Relaxed structures from a DFT study of ScCl2 adsorbed on Al/Sc-terminated Al3Sc(111)

They can include metastable forms and reference structures, such as a clean host or a free molecule. Learned potentials proposed many of the starting structures, and made any amorphous part.

A slab (Al48Cl2Sc17), relaxed in rev-vdW-DF2 with the first 32 atoms held:
67
Lattice="11.5808 0 0 -5.7904 10.0292 0 0 0 25" pbc="T T F"
Sc 0 0 6
Al 2.895 0 6
Sc 5.79 0 6
Al 8.686 0 6
Al -1.448 2.507 6
Al 1.448 2.507 6
Al 4.343 2.507 6
Al 7.238 2.507 6
Sc -2.895 5.015 6
Al 0 5.015 6
Sc 2.895 5.015 6
Al 5.79 5.015 6
Al -4.343 7.522 6
Al -1.448 7.522 6
Al 1.448 7.522 6
Al 4.343 7.522 6
Al 1.448 0.836 8.364
Al 4.343 0.836 8.364
Al 7.238 0.836 8.364
Al 10.133 0.836 8.364
Sc 0 3.343 8.364
Al 2.895 3.343 8.364
Sc 5.79 3.343 8.364
Al 8.686 3.343 8.364
Al -1.448 5.85 8.364
Al 1.448 5.85 8.364
Al 4.343 5.85 8.364
Al 7.238 5.85 8.364
Sc -2.895 8.358 8.364
Al 0 8.358 8.364
Sc 2.895 8.358 8.364
Al 5.79 8.358 8.364
Al -0.013 1.663 10.748
Sc 2.913 1.661 10.661
Sc 8.674 1.673 10.713
Al 1.448 4.194 10.748
Sc -0.007 6.695 10.713
Sc 5.787 6.688 10.71
Al 5.795 1.711 10.764
Al -1.429 4.168 10.764
Al 4.351 4.189 10.8
Al 7.193 4.171 10.776
Al -2.911 6.729 10.775
Al 2.903 6.705 10.828
Al -4.348 9.182 10.8
Al -1.48 9.17 10.764
Al 1.482 9.174 10.771
Al 4.33 9.177 10.828
Al 1.499 2.477 12.912
Sc 5.79 0 13.056
Al 10.076 2.549 13.124
Al -0.064 5.043 13.125
Sc 8.664 5.027 13.083
Al 4.393 2.493 13.164
Al 1.459 7.563 13.203
Al -2.857 9.993 13.163
Al 2.866 9.999 13.203
Sc 0.002 0.082 13.337
Al 7.207 2.527 13.255
Sc 2.824 4.971 13.336
Al 5.762 5.002 13.256
Al -1.48 7.539 13.255
Al 4.333 7.527 13.291
Al -4.346 7.553 13.256
Sc 0.395 3.114 15.278
Cl 0.143 0.77 15.907
Cl 2.299 4.505 15.907

A slab (Al48Cl2Sc17), relaxed in rev-vdW-DF2 with the first 32 atoms held:
67
Lattice="11.5808 0 0 -5.7904 10.0292 0 0 0 25" pbc="T T F"
Sc 0 0 6
Al 2.895 0 6
Sc 5.79 0 6
Al 8.686 0 6
Al -1.448 2.507 6
Al 1.448 2.507 6
Al 4.343 2.507 6
Al 7.238 2.507 6
Sc -2.895 5.015 6
Al 0 5.015 6
Sc 2.895 5.015 6
Al 5.79 5.015 6
Al -4.343 7.522 6
Al -1.448 7.522 6
Al 1.448 7.522 6
Al 4.343 7.522 6
Al 1.448 0.836 8.364
Al 4.343 0.836 8.364
Al 7.238 0.836 8.364
Al 10.133 0.836 8.364
Sc 0 3.343 8.364
Al 2.895 3.343 8.364
Sc 5.79 3.343 8.364
Al 8.686 3.343 8.364
Al -1.448 5.85 8.364
Al 1.448 5.85 8.364
Al 4.343 5.85 8.364
Al 7.238 5.85 8.364
Sc -2.895 8.358 8.364
Al 0 8.358 8.364
Sc 2.895 8.358 8.364
Al 5.79 8.358 8.364
Sc 2.887 1.669 10.685
Sc 8.69 1.669 10.691
Sc -0.005 6.686 10.687
Sc 5.785 6.7 10.694
Al -0.015 1.696 10.771
Al 5.81 1.654 10.761
Al -1.418 4.162 10.76
Al 1.433 4.183 10.801
Al 4.333 4.211 10.76
Al 7.194 4.157 10.769
Al -2.897 6.731 10.766
Al 2.885 6.702 10.847
Al -4.334 9.176 10.769
Al -1.45 9.183 10.802
Al 1.448 9.187 10.839
Al 4.299 9.176 10.8
Al 4.491 2.598 12.921
Sc -2.892 5.018 13.044
Al 1.322 2.505 13.115
Al -2.964 9.923 13.114
Sc 5.776 10.023 13.106
Al 7.284 2.544 13.206
Al 10.12 2.521 13.236
Al -0.042 5.005 13.191
Al 5.834 5.032 13.197
Al -1.466 7.492 13.209
Al 7.235 7.518 13.249
Sc 5.708 0.053 13.349
Sc 2.899 4.923 13.345
Al 1.444 7.534 13.258
Al 4.316 7.521 13.269
Al 2.871 10.007 13.257
Sc 3.242 1.875 15.199
Cl 5.132 0.485 15.883
Cl 3.001 4.211 15.879

A slab (Al48Cl2Sc17), relaxed in rev-vdW-DF2 with the first 32 atoms held:
67
Lattice="11.5808 0 0 -5.7904 10.0292 0 0 0 25" pbc="T T F"
Sc 0 0 6
Al 2.895 0 6
Sc 5.79 0 6
Al 8.686 0 6
Al -1.448 2.507 6
Al 1.448 2.507 6
Al 4.343 2.507 6
Al 7.238 2.507 6
Sc -2.895 5.015 6
Al 0 5.015 6
Sc 2.895 5.015 6
Al 5.79 5.015 6
Al -4.343 7.522 6
Al -1.448 7.522 6
Al 1.448 7.522 6
Al 4.343 7.522 6
Al 1.448 0.836 8.364
Al 4.343 0.836 8.364
Al 7.238 0.836 8.364
Al 10.133 0.836 8.364
Sc 0 3.343 8.364
Al 2.895 3.343 8.364
Sc 5.79 3.343 8.364
Al 8.686 3.343 8.364
Al -1.448 5.85 8.364
Al 1.448 5.85 8.364
Al 4.343 5.85 8.364
Al 7.238 5.85 8.364
Sc -2.895 8.358 8.364
Al 0 8.358 8.364
Sc 2.895 8.358 8.364
Al 5.79 8.358 8.364
Sc 2.891 1.673 10.711
Sc 8.684 1.681 10.712
Sc -0.022 6.676 10.665
Al 2.904 6.679 10.746
Sc 5.794 6.69 10.71
Al 1.44 9.213 10.749
Al 0.008 1.714 10.77
Al 5.777 1.692 10.835
Al -1.426 4.157 10.758
Al 1.445 4.165 10.802
Al 4.345 4.165 10.825
Al 7.193 4.158 10.777
Al -2.904 6.726 10.764
Al -4.307 9.188 10.768
Al -1.467 9.199 10.808
Al 4.313 9.182 10.766
Al 1.404 7.508 12.905
Sc 0.022 0.014 13.074
Al 8.738 0.032 13.131
Sc 8.679 5.014 13.056
Al 4.405 7.557 13.136
Al -1.417 2.527 13.247
Al 7.223 2.547 13.217
Al -0.054 4.979 13.165
Al 5.808 4.984 13.202
Al -1.5 7.496 13.179
Al -4.31 7.554 13.236
Al 1.45 2.527 13.265
Al 4.351 2.524 13.284
Sc 2.887 5.099 13.336
Al -2.886 10.016 13.258
Sc 0.067 9.988 13.348
Sc 2.487 8.127 15.282
Cl 2.694 5.777 15.901
Cl 0.581 9.513 15.911

A slab (Al48Cl2Sc17), relaxed in rev-vdW-DF2 with the first 32 atoms held:
67
Lattice="11.5808 0 0 -5.7904 10.0292 0 0 0 25" pbc="T T F"
Sc 0 0 6
Al 2.895 0 6
Sc 5.79 0 6
Al 8.686 0 6
Al -1.448 2.507 6
Al 1.448 2.507 6
Al 4.343 2.507 6
Al 7.238 2.507 6
Sc -2.895 5.015 6
Al 0 5.015 6
Sc 2.895 5.015 6
Al 5.79 5.015 6
Al -4.343 7.522 6
Al -1.448 7.522 6
Al 1.448 7.522 6
Al 4.343 7.522 6
Al 1.448 0.836 8.364
Al 4.343 0.836 8.364
Al 7.238 0.836 8.364
Al 10.133 0.836 8.364
Sc 0 3.343 8.364
Al 2.895 3.343 8.364
Sc 5.79 3.343 8.364
Al 8.686 3.343 8.364
Al -1.448 5.85 8.364
Al 1.448 5.85 8.364
Al 4.343 5.85 8.364
Al 7.238 5.85 8.364
Sc -2.895 8.358 8.364
Al 0 8.358 8.364
Sc 2.895 8.358 8.364
Al 5.79 8.358 8.364
Sc 2.873 1.661 10.665
Al 5.799 1.664 10.746
Sc 8.689 1.676 10.711
Al 4.335 4.199 10.749
Sc -0.004 6.688 10.711
Sc 5.789 6.696 10.712
Al -0.009 1.711 10.764
Al -1.411 4.173 10.768
Al 1.429 4.184 10.808
Al 7.209 4.167 10.766
Al -2.887 6.729 10.77
Al 2.881 6.707 10.834
Al -4.321 9.172 10.758
Al -1.451 9.18 10.802
Al 1.449 9.18 10.824
Al 4.298 9.173 10.777
Al 4.299 2.493 12.906
Sc 11.574 0 13.056
Al 7.3 2.542 13.135
Sc -2.873 5.029 13.074
Al 5.844 5.046 13.129
Al -1.415 2.54 13.236
Al 1.395 2.482 13.18
Al -4.312 7.542 13.247
Al 4.328 7.562 13.217
Al -2.948 9.993 13.165
Al 2.912 9.998 13.202
Sc 5.783 0.084 13.336
Al 0.01 5.002 13.258
Sc 2.963 4.974 13.348
Al -1.445 7.542 13.265
Al 1.456 7.54 13.284
Sc 5.384 3.112 15.281
Cl 5.592 0.762 15.901
Cl 3.484 4.508 15.911

A slab (Al48Cl2Sc17), relaxed in rev-vdW-DF2 with the first 32 atoms held:
67
Lattice="11.5808 0 0 -5.7904 10.0292 0 0 0 25" pbc="T T F"
Sc 0 0 6
Al 2.895 0 6
Sc 5.79 0 6
Al 8.686 0 6
Al -1.448 2.507 6
Al 1.448 2.507 6
Al 4.343 2.507 6
Al 7.238 2.507 6
Sc -2.895 5.015 6
Al 0 5.015 6
Sc 2.895 5.015 6
Al 5.79 5.015 6
Al -4.343 7.522 6
Al -1.448 7.522 6
Al 1.448 7.522 6
Al 4.343 7.522 6
Al 1.448 0.836 8.364
Al 4.343 0.836 8.364
Al 7.238 0.836 8.364
Al 10.133 0.836 8.364
Sc 0 3.343 8.364
Al 2.895 3.343 8.364
Sc 5.79 3.343 8.364
Al 8.686 3.343 8.364
Al -1.448 5.85 8.364
Al 1.448 5.85 8.364
Al 4.343 5.85 8.364
Al 7.238 5.85 8.364
Sc -2.895 8.358 8.364
Al 0 8.358 8.364
Sc 2.895 8.358 8.364
Al 5.79 8.358 8.364
Sc 2.888 1.681 10.713
Sc 8.682 1.673 10.71
Al -2.908 6.678 10.747
Sc 0.018 6.676 10.661
Sc 5.779 6.688 10.713
Al -1.447 9.209 10.747
Al -0.015 1.715 10.775
Al 5.798 1.69 10.828
Al -1.452 4.167 10.8
Al 1.416 4.155 10.764
Al 4.377 4.159 10.771
Al 7.226 4.163 10.828
Al 2.9 6.726 10.764
Al -4.324 9.182 10.765
Al 1.455 9.203 10.8
Al 4.298 9.185 10.775
Al -1.396 7.492 12.913
Al 2.83 0.029 13.124
Sc 11.558 0.013 13.084
Sc 2.895 5.015 13.055
Al 7.18 7.564 13.124
Al 4.354 2.548 13.203
Al 0.038 4.979 13.164
Al 5.761 4.984 13.203
Al 1.497 7.506 13.164
Al -1.452 2.539 13.257
Al 1.414 2.525 13.254
Al 7.226 2.514 13.291
Sc -2.894 5.098 13.335
Al 4.311 7.542 13.255
Sc -0.071 9.986 13.335
Al 2.865 10.016 13.257
Sc -2.5 8.13 15.278
Cl -2.763 5.787 15.906
Cl -0.599 9.526 15.906
